Relaxed structures from a DFT study of the etch step (*O)Si(OH)3 + H2O(g) → *OH + Si(OH)4(g) (H2O breaking the last Si-O back bond, with a neighbouring group of the surface as the proton's relay; once the site has reacted with 2 H2O) on amorphous SiO2 with 4.1 OH per nm²

They can include metastable forms, forms that only their symmetry keeps from distorting, and reference structures, such as a clean host or a free molecule. Many lattices were held, and may come from another functional. Learned potentials proposed many of the starting structures, and made any amorphous part.

A slab (16 H, 62 O and 29 Si atoms), relaxed in r2SCAN+rVV10 with the first 34 atoms held:
107
Lattice="12.0481 0 0 -0.1842 12.0409 0 0 0 25" pbc="T T F"
H 6.495 8.504 6
H 1.397 2.37 6.221
H 5.891 4.253 6.189
H 11.44 11.547 6.235
O 0.269 11.591 6.618
O 0.771 2.226 6.933
O 8.161 3.645 7.092
H 10.633 4.226 7.212
Si 6.606 3.958 7.436
Si 6.571 8.685 7.449
Si 0.771 0.764 7.654
O 7.192 10.182 7.744
H 2.94 4.14 7.884
Si 9.444 3.98 8.027
O 5.941 2.668 8.148
O 7.549 7.546 8.092
O 5.076 8.57 8.086
O 2.237 0.405 8.21
O 6.488 5.182 8.481
O 9.145 0.083 8.704
O 11.695 0.874 8.784
O 9.067 5.368 8.81
O 3.884 10.753 8.875
O 9.703 2.679 8.951
Si 7.654 6.183 8.968
Si 7.948 10.878 9.001
Si 3.326 0.06 9.347
Si 10.2 1.178 9.301
Si 4.285 9.267 9.312
O 8.806 9.659 9.647
O 2.968 8.441 9.835
O 6.863 11.426 10.101
O 5.329 9.28 10.562
O 2.308 11.819 10.685
Si 2.971 4.288 9.342
O 2.856 5.873 9.543
O 4.454 1.178 9.653
Si 5.339 2.531 9.657
O 4.369 3.777 9.969
O 1.798 3.528 10.166
O 7.323 6.464 10.519
Si 2.888 7.042 10.627
O 6.49 2.623 10.8
O 10.293 1.045 10.905
Si 9.195 9.484 11.214
O 11.661 3.207 11.448
O 1.538 6.997 11.5
O 4.25 6.986 11.515
O 10.673 10.02 11.509
O 8.985 3.169 11.728
Si 1.213 3.282 11.66
O 9.07 7.947 11.71
Si 7.082 11.473 11.719
Si 10.383 2.34 11.885
Si 5.036 8.368 11.898
Si 7.554 2.438 12.004
Si 7.713 7.067 11.956
Si 1.992 0.257 12.146
O 7.899 0.861 12.082
O 8.149 10.332 12.096
O 1.867 1.893 12.243
H 10.77 6.748 12.284
O 0.356 11.685 12.45
O 11.303 5.96 12.469
O 6.472 7.961 12.521
O 1.469 4.59 12.63
Si 0.859 6.116 12.679
O 5.844 11.277 12.745
O 4.009 9.175 12.832
Si 11.317 10.593 12.88
O 8.068 5.923 13.017
O 2.802 11.597 13.217
O 10.652 1.896 13.404
O 7.06 2.831 13.493
O 11.897 9.28 13.624
O 10.236 11.344 13.831
H 10.357 4.619 13.92
Si 3.342 10.211 13.881
O 1.146 6.96 14.047
Si 5.87 11.316 14.403
Si 10.197 0.78 14.483
Si 8.646 5.815 14.532
O 9.694 4.59 14.624
Si 0.874 8.476 14.595
O 2.205 9.386 14.663
O 6.117 0.801 14.896
O 8.654 1.057 14.854
Si 7.272 1.939 14.862
O 9.305 7.261 14.916
O 4.494 10.651 14.917
O 7.028 10.363 15.021
H 7.96 10.622 15.063
O 7.459 5.478 15.599
O 11.144 0.808 15.794
H 10.465 9.844 15.986
H 7.224 3.827 16.055
H 7.084 6.246 16.061
O 0.269 8.435 16.094
O 9.52 9.681 16.095
O 7.171 2.857 16.162
H 7.003 8.871 16.221
Si 9.065 8.134 16.273
H 11.011 1.518 16.428
H 11.847 7.666 16.438
O 7.48 8.136 16.651
O 9.932 7.333 17.403
H 9.889 7.656 18.307

A slab (16 H, 62 O and 29 Si atoms), relaxed in r2SCAN+rVV10 with the first 34 atoms held:
107
Lattice="12.0481 0 0 -0.1842 12.0409 0 0 0 25" pbc="T T F"
H 6.495 8.504 6
H 1.397 2.37 6.221
H 5.891 4.253 6.189
H 11.44 11.547 6.235
O 0.269 11.591 6.618
O 0.771 2.226 6.933
O 8.161 3.645 7.092
H 10.633 4.226 7.212
Si 6.606 3.958 7.436
Si 6.571 8.685 7.449
Si 0.771 0.764 7.654
O 7.192 10.182 7.744
H 2.94 4.14 7.884
Si 9.444 3.98 8.027
O 5.941 2.668 8.148
O 7.549 7.546 8.092
O 5.076 8.57 8.086
O 2.237 0.405 8.21
O 6.488 5.182 8.481
O 9.145 0.083 8.704
O 11.695 0.874 8.784
O 9.067 5.368 8.81
O 3.884 10.753 8.875
O 9.703 2.679 8.951
Si 7.654 6.183 8.968
Si 7.948 10.878 9.001
Si 3.326 0.06 9.347
Si 10.2 1.178 9.301
Si 4.285 9.267 9.312
O 8.806 9.659 9.647
O 2.968 8.441 9.835
O 6.863 11.426 10.101
O 5.329 9.28 10.562
O 2.308 11.819 10.685
Si 2.984 4.285 9.342
O 2.893 5.873 9.53
O 4.46 1.172 9.653
Si 5.349 2.523 9.661
O 4.38 3.768 9.975
O 1.807 3.533 10.166
O 7.311 6.468 10.514
Si 2.888 7.037 10.619
O 6.509 2.602 10.797
O 10.296 1.043 10.902
Si 9.18 9.478 11.22
O 11.667 3.208 11.446
O 1.523 6.968 11.462
O 4.24 6.991 11.526
O 10.641 10.031 11.555
Si 1.22 3.279 11.66
O 9.053 7.945 11.716
Si 7.068 11.491 11.709
O 8.997 3.158 11.761
Si 10.399 2.331 11.893
Si 5.027 8.371 11.9
Si 7.562 2.429 12.017
Si 7.698 7.057 11.956
O 7.924 0.851 12.09
O 8.107 10.314 12.109
Si 1.986 0.249 12.15
O 1.861 1.884 12.239
H 10.794 6.751 12.36
O 11.324 5.958 12.525
O 6.468 7.972 12.523
O 0.349 11.675 12.469
O 1.489 4.581 12.631
Si 0.889 6.11 12.685
O 5.805 11.325 12.705
O 4.019 9.189 12.84
Si 11.32 10.581 12.921
O 8.033 5.908 13.011
O 2.8 11.596 13.221
O 10.702 1.847 13.392
O 7.034 2.808 13.494
O -0.142 9.263 13.647
Si 3.347 10.217 13.895
O 10.233 11.31 13.909
H 10.357 4.722 13.975
O 1.236 6.97 14.02
H 7.644 10.034 14.054
Si 5.878 11.317 14.362
Si 10.216 0.792 14.516
Si 8.595 5.863 14.541
Si 0.9 8.454 14.611
O 9.671 4.661 14.656
O 2.219 9.391 14.678
O 7.129 10.362 14.807
O 6.17 0.764 14.937
O 8.695 1.141 14.879
Si 7.277 1.95 14.884
O 9.206 7.342 14.867
O 4.51 10.67 14.918
H 9.803 10.111 15.458
O 7.4 5.521 15.594
O 11.177 0.819 15.81
H 7.18 3.852 16.061
H 7.077 6.268 16.124
O 0.279 8.245 16.083
O 7.12 2.883 16.163
O 9.911 9.529 16.223
Si 9.124 8.106 16.327
H 11.67 8.921 16.335
H 7.096 8.953 16.264
H 11.023 1.484 16.486
O 7.548 8.225 16.719
H 10.727 6.996 17.376
O 9.797 7.218 17.493

A slab (16 H, 62 O and 29 Si atoms), relaxed in r2SCAN+rVV10 with the first 34 atoms held:
107
Lattice="12.0481 0 0 -0.1842 12.0409 0 0 0 25" pbc="T T F"
H 6.495 8.504 6
H 1.397 2.37 6.221
H 5.891 4.253 6.189
H 11.44 11.547 6.235
O 0.269 11.591 6.618
O 0.771 2.226 6.933
O 8.161 3.645 7.092
H 10.633 4.226 7.212
Si 6.606 3.958 7.436
Si 6.571 8.685 7.449
Si 0.771 0.764 7.654
O 7.192 10.182 7.744
H 2.94 4.14 7.884
Si 9.444 3.98 8.027
O 5.941 2.668 8.148
O 7.549 7.546 8.092
O 5.076 8.57 8.086
O 2.237 0.405 8.21
O 6.488 5.182 8.481
O 9.145 0.083 8.704
O 11.695 0.874 8.784
O 9.067 5.368 8.81
O 3.884 10.753 8.875
O 9.703 2.679 8.951
Si 7.654 6.183 8.968
Si 7.948 10.878 9.001
Si 3.326 0.06 9.347
Si 10.2 1.178 9.301
Si 4.285 9.267 9.312
O 8.806 9.659 9.647
O 2.968 8.441 9.835
O 6.863 11.426 10.101
O 5.329 9.28 10.562
O 2.308 11.819 10.685
Si 2.976 4.287 9.343
O 2.866 5.873 9.539
O 4.455 1.177 9.654
Si 5.344 2.529 9.659
O 4.374 3.775 9.971
O 1.804 3.528 10.169
O 7.31 6.474 10.512
Si 2.887 7.04 10.624
O 6.501 2.621 10.795
O 10.294 1.044 10.904
Si 9.196 9.482 11.215
O 11.665 3.21 11.449
O 1.532 6.984 11.488
O 4.247 6.987 11.518
O 10.671 10.019 11.532
O 8.993 3.163 11.748
Si 1.218 3.28 11.662
O 9.065 7.943 11.709
Si 7.085 11.472 11.72
Si 10.392 2.335 11.888
Si 7.702 7.072 11.948
Si 5.031 8.371 11.897
Si 7.556 2.437 12.009
O 7.898 0.86 12.09
O 8.153 10.333 12.09
Si 1.993 0.252 12.151
O 1.864 1.887 12.244
H 10.79 6.746 12.306
O 11.318 5.964 12.521
O 6.468 7.97 12.524
O 0.359 11.676 12.472
O 1.483 4.584 12.635
Si 0.882 6.113 12.691
O 5.846 11.267 12.74
O 4.006 9.176 12.831
Si 11.319 10.584 12.905
O 8.031 5.906 12.994
O 2.812 11.599 13.22
O 10.686 1.866 13.394
O 7.045 2.84 13.491
O 11.9 9.266 13.639
Si 3.351 10.214 13.886
O 10.239 11.322 13.887
H 10.333 4.706 13.974
O 1.211 6.963 14.043
Si 5.894 11.299 14.397
Si 10.2 0.79 14.499
Si 8.56 5.837 14.525
Si 0.893 8.465 14.599
O 9.657 4.661 14.665
O 2.216 9.391 14.67
O 6.133 0.788 14.88
O 8.676 1.131 14.863
Si 7.263 1.947 14.861
O 9.128 7.325 14.891
O 4.512 10.639 14.922
O 7.151 10.447 14.956
H 9.631 10.125 15.389
H 6.969 9.664 15.495
O 7.355 5.479 15.566
O 11.149 0.826 15.808
H 7.156 3.828 16.052
H 7.001 6.225 16.067
O 0.257 8.295 16.08
O 7.114 2.86 16.162
O 9.847 9.569 16.155
Si 9.152 8.115 16.31
H 11.691 9.019 16.301
H 11.008 1.535 16.44
O 7.552 8.203 16.72
H 10.851 7.199 17.382
O 9.9 7.314 17.497
H 7.359 8.482 17.621

A slab (16 H, 62 O and 29 Si atoms), relaxed in r2SCAN+rVV10 with the first 34 atoms held:
107
Lattice="12.0481 0 0 -0.1842 12.0409 0 0 0 27.5" pbc="T T F"
H 6.495 8.504 6
H 1.397 2.37 6.221
H 5.891 4.253 6.189
H 11.44 11.547 6.235
O 0.269 11.591 6.618
O 0.771 2.226 6.933
O 8.161 3.645 7.092
H 10.633 4.226 7.212
Si 6.606 3.958 7.436
Si 6.571 8.685 7.449
Si 0.771 0.764 7.654
O 7.192 10.182 7.743
H 2.94 4.14 7.884
Si 9.444 3.98 8.027
O 5.941 2.668 8.148
O 7.549 7.546 8.092
O 5.076 8.57 8.086
O 2.237 0.405 8.21
O 6.488 5.182 8.481
O 9.145 0.083 8.704
O 11.695 0.874 8.784
O 9.067 5.368 8.81
O 3.884 10.753 8.875
O 9.703 2.679 8.951
Si 7.654 6.183 8.968
Si 7.948 10.878 9
Si 3.326 0.06 9.347
Si 10.2 1.178 9.301
Si 4.285 9.267 9.312
O 8.806 9.659 9.647
O 2.968 8.441 9.835
O 6.863 11.426 10.101
O 5.329 9.28 10.562
O 2.308 11.819 10.685
Si 2.971 4.289 9.342
O 2.852 5.873 9.547
O 4.453 1.178 9.653
Si 5.339 2.531 9.658
O 4.369 3.777 9.969
O 1.799 3.525 10.163
O 7.323 6.466 10.518
Si 2.888 7.043 10.629
O 6.489 2.623 10.801
O 10.291 1.044 10.905
Si 9.195 9.484 11.214
O 11.661 3.205 11.446
O 1.54 7.003 11.504
O 4.252 6.985 11.515
O 10.673 10.022 11.507
O 8.984 3.168 11.727
Si 1.213 3.282 11.657
O 9.069 7.948 11.71
Si 7.081 11.473 11.719
Si 10.382 2.339 11.885
Si 5.036 8.368 11.898
Si 7.553 2.437 12.005
Si 7.713 7.068 11.956
Si 1.991 0.258 12.145
O 7.897 0.861 12.083
O 8.149 10.333 12.096
O 1.868 1.894 12.242
H 10.769 6.747 12.277
O 0.354 11.689 12.445
O 11.302 5.959 12.46
O 6.472 7.962 12.522
O 1.469 4.591 12.626
Si 0.858 6.117 12.677
O 5.843 11.274 12.743
O 4.006 9.174 12.829
Si 11.316 10.596 12.878
O 8.066 5.922 13.014
O 2.797 11.594 13.217
O 10.65 1.897 13.404
O 7.061 2.831 13.495
O 11.899 9.282 13.62
O 10.237 11.346 13.833
H 10.358 4.624 13.912
Si 3.338 10.208 13.88
O 1.139 6.956 14.048
Si 5.869 11.313 14.401
Si 10.198 0.782 14.485
Si 8.645 5.813 14.528
O 9.697 4.591 14.617
Si 0.871 8.475 14.593
O 2.205 9.38 14.663
O 6.117 0.799 14.893
O 8.655 1.057 14.857
Si 7.272 1.937 14.864
O 9.302 7.26 14.913
O 4.492 10.648 14.913
O 7.026 10.361 15.02
H 7.958 10.618 15.061
O 7.458 5.474 15.594
O 11.146 0.811 15.795
H 10.463 9.841 15.989
H 7.222 3.824 16.056
H 7.084 6.24 16.059
O 0.26 8.437 16.089
O 9.517 9.678 16.092
O 7.168 2.854 16.164
H 6.999 8.866 16.223
Si 9.062 8.131 16.271
H 11.023 1.525 16.425
H 11.848 7.665 16.438
O 7.478 8.131 16.651
O 9.928 7.329 17.401
H 9.875 7.643 18.308

A slab (18 H, 63 O and 29 Si atoms), relaxed in r2SCAN+rVV10 with the first 34 atoms held:
110
Lattice="12.0481 0 0 -0.1842 12.0409 0 0 0 27.5" pbc="T T F"
H 6.495 8.504 6
H 1.397 2.37 6.221
H 5.891 4.253 6.189
H 11.44 11.547 6.235
O 0.269 11.591 6.618
O 0.771 2.226 6.933
O 8.161 3.645 7.092
H 10.633 4.226 7.212
Si 6.606 3.958 7.436
Si 6.571 8.685 7.449
Si 0.771 0.764 7.654
O 7.192 10.182 7.743
H 2.94 4.14 7.884
Si 9.444 3.98 8.027
O 5.941 2.668 8.148
O 7.549 7.546 8.092
O 5.076 8.57 8.086
O 2.237 0.405 8.21
O 6.488 5.182 8.481
O 9.145 0.083 8.704
O 11.695 0.874 8.784
O 9.067 5.368 8.81
O 3.884 10.753 8.875
O 9.703 2.679 8.951
Si 7.654 6.183 8.968
Si 7.948 10.878 9
Si 3.326 0.06 9.347
Si 10.2 1.178 9.301
Si 4.285 9.267 9.312
O 8.806 9.659 9.647
O 2.968 8.441 9.835
O 6.863 11.426 10.101
O 5.329 9.28 10.562
O 2.308 11.819 10.685
Si 2.975 4.289 9.342
O 2.871 5.874 9.544
O 4.454 1.177 9.651
Si 5.341 2.529 9.658
O 4.371 3.774 9.97
O 1.8 3.532 10.163
O 7.306 6.463 10.515
Si 2.887 7.044 10.627
O 6.487 2.617 10.804
O 10.295 1.049 10.905
Si 9.197 9.473 11.214
O 11.653 3.22 11.431
O 1.527 6.997 11.483
O 4.239 6.994 11.531
O 10.683 9.98 11.522
O 8.98 3.173 11.716
Si 1.204 3.285 11.652
O 9.058 7.933 11.702
Si 7.089 11.471 11.721
Si 10.38 2.35 11.879
Si 5.03 8.377 11.901
Si 7.557 2.435 12.004
Si 7.695 7.067 11.95
Si 1.984 0.254 12.145
O 7.906 0.859 12.085
O 8.152 10.325 12.091
O 1.841 1.889 12.235
H 10.769 6.755 12.259
O 11.298 5.97 12.467
O 6.464 7.968 12.525
O 0.368 11.647 12.456
O 1.462 4.593 12.624
Si 0.857 6.121 12.669
O 4.007 9.194 12.829
O 5.855 11.277 12.753
Si 11.308 10.575 12.896
O 8.029 5.912 13.01
O 2.813 11.62 13.216
O 10.646 1.919 13.401
O 7.077 2.834 13.498
O 11.873 9.272 13.675
O 10.212 11.367 13.783
H 10.391 4.762 13.931
Si 3.346 10.233 13.877
O 1.151 6.968 14.032
Si 5.88 11.321 14.411
Si 10.208 0.784 14.472
Si 8.621 5.883 14.52
Si 0.891 8.478 14.603
O 9.745 4.729 14.651
O 2.209 9.405 14.656
O 6.135 0.807 14.904
O 8.674 1.073 14.881
Si 7.289 1.945 14.869
O 9.179 7.382 14.855
O 4.494 10.668 14.918
O 7.022 10.361 15.039
H 7.95 10.62 15.152
O 7.485 5.506 15.633
O 11.187 0.791 15.755
H 7.224 3.845 16.042
H 7.062 6.274 16.056
O 9.47 9.743 16.074
O 7.185 2.876 16.161
O 0.415 8.372 16.151
Si 9.002 8.219 16.251
H 6.906 8.82 16.318
H 11.761 7.765 16.425
H 11.015 1.393 16.482
O 7.431 8.094 16.699
H 10.146 10.1 16.712
H -0.014 9.85 17.285
O 9.973 7.527 17.386
H 9.729 6.656 17.711
O 11.392 10.388 17.784
H 11.224 9.871 18.579

A slab (18 H, 63 O and 29 Si atoms), relaxed in r2SCAN+rVV10 with the first 34 atoms held:
110
Lattice="12.0481 0 0 -0.1842 12.0409 0 0 0 27.5" pbc="T T F"
H 6.495 8.504 6
H 1.397 2.37 6.221
H 5.891 4.253 6.189
H 11.44 11.547 6.235
O 0.269 11.591 6.618
O 0.771 2.226 6.933
O 8.161 3.645 7.092
H 10.633 4.226 7.212
Si 6.606 3.958 7.436
Si 6.571 8.685 7.449
Si 0.771 0.764 7.654
O 7.192 10.182 7.743
H 2.94 4.14 7.884
Si 9.444 3.98 8.027
O 5.941 2.668 8.148
O 7.549 7.546 8.092
O 5.076 8.57 8.086
O 2.237 0.405 8.21
O 6.488 5.182 8.481
O 9.145 0.083 8.704
O 11.695 0.874 8.784
O 9.067 5.368 8.81
O 3.884 10.753 8.875
O 9.703 2.679 8.951
Si 7.654 6.183 8.968
Si 7.948 10.878 9
Si 3.326 0.06 9.347
Si 10.2 1.178 9.301
Si 4.285 9.267 9.312
O 8.806 9.659 9.647
O 2.968 8.441 9.835
O 6.863 11.426 10.101
O 5.329 9.28 10.562
O 2.308 11.819 10.685
Si 3.009 4.29 9.33
O 3.021 5.886 9.451
O 4.469 1.161 9.653
Si 5.356 2.511 9.662
O 4.376 3.742 9.99
O 1.797 3.596 10.157
O 7.379 6.429 10.554
Si 2.895 7.016 10.566
O 6.519 2.611 10.792
O 10.296 1.046 10.904
Si 9.193 9.516 11.214
O 1.457 6.846 11.264
O 11.677 3.201 11.463
O 10.662 10.065 11.512
Si 1.233 3.285 11.647
O 4.192 7.002 11.55
O 9.089 7.978 11.702
Si 7.064 11.483 11.718
O 9.007 3.167 11.753
Si 10.401 2.326 11.9
Si 5.005 8.378 11.907
Si 7.572 2.432 12.009
Si 7.737 7.107 11.977
Si 1.983 0.261 12.14
O 7.912 0.856 12.097
O 8.12 10.333 12.086
O 1.896 1.899 12.212
H 10.822 6.711 12.214
O 0.33 11.731 12.442
O 6.449 7.95 12.508
O 1.505 4.57 12.634
O 11.347 6.001 12.613
Si 0.929 6.103 12.602
O 5.774 11.337 12.686
O 3.997 9.19 12.861
Si 11.326 10.606 12.887
O 8.183 6.116 13.165
O 2.762 11.588 13.225
O 10.666 1.862 13.414
O 7.071 2.85 13.49
O -0.087 9.28 13.562
O 1.438 7.04 13.813
H 10.382 4.701 13.944
Si 3.323 10.225 13.914
O 10.252 11.309 13.884
Si 5.849 11.355 14.346
Si 10.19 0.756 14.502
Si 0.936 8.431 14.503
O 9.777 4.67 14.701
Si 8.684 5.851 14.677
O 2.199 9.415 14.744
O 7.077 10.404 14.738
O 6.114 0.824 14.888
O 8.659 1.091 14.87
Si 7.273 1.955 14.863
O 4.481 10.709 14.915
O 9.434 7.226 15.388
H 10.419 7.207 15.415
H 6.954 8.725 15.482
H 7.723 10.534 15.473
O 7.452 5.496 15.654
O 11.111 0.795 15.836
O 0.184 7.892 15.811
H 7.007 6.34 15.919
H 7.177 3.842 16.069
O 7.22 8.037 16.121
O 7.163 2.871 16.164
H 11.022 1.563 16.407
H 11.652 8.345 16.477
O 8.703 9.942 16.625
Si 8.719 8.289 16.88
H 9.501 10.382 16.935
O 10.357 8.378 17.417
O 8.311 7.449 18.24
H 10.497 7.795 18.171
H 7.378 7.228 18.297

A slab (18 H, 63 O and 29 Si atoms), relaxed in r2SCAN+rVV10 with the first 34 atoms held:
110
Lattice="12.0481 0 0 -0.1842 12.0409 0 0 0 27.5" pbc="T T F"
H 6.495 8.504 6
H 1.397 2.37 6.221
H 5.891 4.253 6.189
H 11.44 11.547 6.235
O 0.269 11.591 6.618
O 0.771 2.226 6.933
O 8.161 3.645 7.092
H 10.633 4.226 7.212
Si 6.606 3.958 7.436
Si 6.571 8.685 7.449
Si 0.771 0.764 7.654
O 7.192 10.182 7.743
H 2.94 4.14 7.884
Si 9.444 3.98 8.027
O 5.941 2.668 8.148
O 7.549 7.546 8.092
O 5.076 8.57 8.086
O 2.237 0.405 8.21
O 6.488 5.182 8.481
O 9.145 0.083 8.704
O 11.695 0.874 8.784
O 9.067 5.368 8.81
O 3.884 10.753 8.875
O 9.703 2.679 8.951
Si 7.654 6.183 8.968
Si 7.948 10.878 9
Si 3.326 0.06 9.347
Si 10.2 1.178 9.301
Si 4.285 9.267 9.312
O 8.806 9.659 9.647
O 2.968 8.441 9.835
O 6.863 11.426 10.101
O 5.329 9.28 10.562
O 2.308 11.819 10.685
Si 2.997 4.288 9.333
O 2.943 5.879 9.496
O 4.46 1.17 9.655
Si 5.347 2.52 9.653
O 4.378 3.76 9.982
O 1.808 3.549 10.15
O 7.333 6.436 10.533
Si 2.895 7.03 10.596
O 6.524 2.615 10.764
O 10.297 1.045 10.906
Si 9.174 9.486 11.223
O 11.686 3.197 11.444
O 1.502 6.932 11.382
O 4.222 6.996 11.537
O 10.643 10.034 11.547
Si 1.24 3.28 11.645
O 9.011 3.175 11.735
O 9.053 7.95 11.7
Si 7.075 11.49 11.718
Si 10.405 2.34 11.88
Si 5.027 8.37 11.903
Si 7.572 2.448 11.977
Si 7.713 7.059 11.971
Si 1.971 0.255 12.139
O 7.915 0.871 12.082
O 8.117 10.331 12.096
O 1.892 1.893 12.229
O 0.31 11.737 12.432
O 11.327 5.921 12.474
H 10.779 6.72 12.462
O 6.46 7.95 12.52
O 1.507 4.579 12.616
Si 0.885 6.1 12.626
O 5.811 11.349 12.727
O 4.019 9.19 12.853
Si 11.301 10.623 12.901
O 8.083 5.964 13.082
O 2.743 11.568 13.226
O 10.679 1.902 13.409
O 7.03 2.879 13.438
O -0.092 9.344 13.635
H 10.373 4.458 13.929
O 1.252 7.001 13.926
Si 3.336 10.212 13.903
O 10.223 11.356 13.882
Si 5.848 11.406 14.382
Si 10.156 0.808 14.475
Si 8.843 5.891 14.524
O 9.713 4.522 14.632
O 9.722 7.258 14.613
Si 0.906 8.46 14.56
O 2.235 9.372 14.735
O 8.623 1.153 14.829
Si 7.24 2.035 14.828
O 6.09 0.889 14.902
O 7.079 10.508 14.94
O 4.489 10.716 14.911
H 10.442 7.325 15.258
H 7.823 10.956 15.381
O 7.771 5.764 15.747
O 11.025 0.841 15.861
H 7.295 3.952 16.025
O 0.204 8.071 15.96
H 7.357 9.043 15.986
O 7.13 2.996 16.101
H 7.577 6.595 16.21
H 11.032 1.683 16.327
H 11.716 8.669 16.504
O 7.718 8.57 16.766
O 8.954 10.864 16.836
H 9.744 11.418 16.902
Si 8.802 9.439 17.612
O 10.3 8.776 17.673
H 10.49 8.215 18.43
O 8.352 9.53 19.171
H 7.413 9.607 19.357

A slab (18 H, 63 O and 29 Si atoms), relaxed in r2SCAN+rVV10 with the first 34 atoms held:
110
Lattice="12.0481 0 0 -0.1842 12.0409 0 0 0 27.5" pbc="T T F"
H 6.495 8.504 6
H 1.397 2.37 6.221
H 5.891 4.253 6.189
H 11.44 11.547 6.235
O 0.269 11.591 6.618
O 0.771 2.226 6.933
O 8.161 3.645 7.092
H 10.633 4.226 7.212
Si 6.606 3.958 7.436
Si 6.571 8.685 7.449
Si 0.771 0.764 7.654
O 7.192 10.182 7.743
H 2.94 4.14 7.884
Si 9.444 3.98 8.027
O 5.941 2.668 8.148
O 7.549 7.546 8.092
O 5.076 8.57 8.086
O 2.237 0.405 8.21
O 6.488 5.182 8.481
O 9.145 0.083 8.704
O 11.695 0.874 8.784
O 9.067 5.368 8.81
O 3.884 10.753 8.875
O 9.703 2.679 8.951
Si 7.654 6.183 8.968
Si 7.948 10.878 9
Si 3.326 0.06 9.347
Si 10.2 1.178 9.301
Si 4.285 9.267 9.312
O 8.806 9.659 9.647
O 2.968 8.441 9.835
O 6.863 11.426 10.101
O 5.329 9.28 10.562
O 2.308 11.819 10.685
Si 2.968 4.288 9.343
O 2.856 5.873 9.546
O 4.456 1.177 9.654
Si 5.339 2.532 9.658
O 4.366 3.775 9.969
O 1.795 3.527 10.165
O 7.321 6.464 10.518
Si 2.889 7.043 10.628
O 6.491 2.635 10.8
O 10.293 1.043 10.904
Si 9.199 9.487 11.212
O 11.666 3.197 11.466
O 1.541 6.999 11.503
O 4.252 6.988 11.517
O 10.679 10.017 11.497
O 8.994 3.168 11.731
Si 1.219 3.277 11.663
O 9.07 7.948 11.705
Si 7.084 11.473 11.72
Si 10.386 2.327 11.898
Si 5.035 8.371 11.9
Si 7.561 2.441 11.997
Si 7.712 7.075 11.951
Si 1.993 0.256 12.146
O 7.897 0.865 12.069
O 8.153 10.335 12.095
O 1.879 1.892 12.243
H 10.789 6.746 12.266
O 0.356 11.687 12.437
O 11.314 5.959 12.475
O 6.472 7.966 12.521
O 1.481 4.587 12.629
Si 0.874 6.113 12.683
O 4.01 9.177 12.835
O 5.85 11.281 12.753
Si 11.331 10.58 12.87
O 8.065 5.93 13.015
O 2.797 11.59 13.218
O 10.639 1.873 13.414
O 7.075 2.827 13.496
O -0.117 9.259 13.583
O 10.258 11.311 13.837
H 10.406 4.769 13.887
Si 3.338 10.208 13.887
O 1.161 6.946 14.055
Si 5.866 11.322 14.411
Si 10.221 0.744 14.504
Si 8.648 5.879 14.526
O 9.767 4.706 14.615
Si 0.881 8.468 14.591
O 2.213 9.375 14.675
O 8.648 0.989 14.822
Si 7.303 1.907 14.841
O 6.108 0.814 14.903
O 9.255 7.348 14.89
O 4.489 10.657 14.919
O 7.021 10.374 15.039
H 7.944 10.656 15.108
O 7.489 5.485 15.606
O 11.117 0.814 15.828
H 7.229 3.817 16.011
O 7.309 2.85 16.144
H 7.114 6.235 16.098
O 0.246 8.437 16.075
H 10.438 9.918 16.073
O 9.496 9.724 16.156
H 10.201 3.701 16.258
Si 9.053 8.172 16.288
H 6.977 8.869 16.284
H 10.893 1.595 16.394
H 11.83 7.668 16.429
O 7.476 8.139 16.697
H 9.183 2.869 17.009
O 10.137 3.044 16.969
O 9.94 7.314 17.357
H 9.897 7.556 18.286
